Relaxed structures: P-6m2 TaN(10-10) on Fm-3m TiN(100)

1 cell of TaN(10-10) on 1 of TiN(100), with [1-210] along [011]; the film is strained by +3.9% and +2.1% in the plane and −1.0% along its normal. The learned potential PET-MAD placed the film on the substrate, for up to three pairs of terminations. DFT then relaxed up to 6 Å on each side of the interface, with the rest of the substrate held and the rest of the film rigid, and the same atoms of each slab alone.

The interface (11 N, 5 Ta and 6 Ti atoms), relaxed in r2SCAN+rVV10:
22
Lattice="2.9929 0 0 0 2.9929 0 0 0 38.4" pbc="T T F"
N 0.001 2.993 7.573
Ti 1.496 1.494 7.755
N 1.496 1.495 9.736
Ti 2.991 2.991 9.756
Ti 1.494 1.496 11.836
N 2.992 2.992 11.866
N 1.495 1.496 13.941
Ti 2.992 2.992 13.975
Ti 1.496 1.496 16.037
N 2.992 2.993 16.073
N 1.496 1.496 18.229
Ti 2.993 2.992 18.167
N 0 2.992 20.18
Ta 1.497 1.496 20.762
N 1.497 2.993 22.465
Ta 0 1.496 23.296
N 0.002 0 24.96
Ta 1.494 1.496 25.797
N 1.496 2.991 27.464
Ta 2.992 1.496 28.31
N 2.992 2.993 29.997
Ta 1.496 1.497 30.751

The strained slab of P-6m2 TaN(10-10) alone (5 N and 5 Ta atoms), relaxed in r2SCAN+rVV10:
10
Lattice="2.9929 0 0 0 2.9929 0 0 0 24" pbc="T T F"
N 0.002 0.001 6.709
Ta 1.499 1.498 7.284
N 1.499 0.001 9.036
Ta 0.003 1.498 9.857
N 0.004 0.002 11.529
Ta 1.497 1.498 12.367
N 1.498 0 14.033
Ta 0.001 1.498 14.879
N 0.002 0.001 16.567
Ta 1.498 1.499 17.32
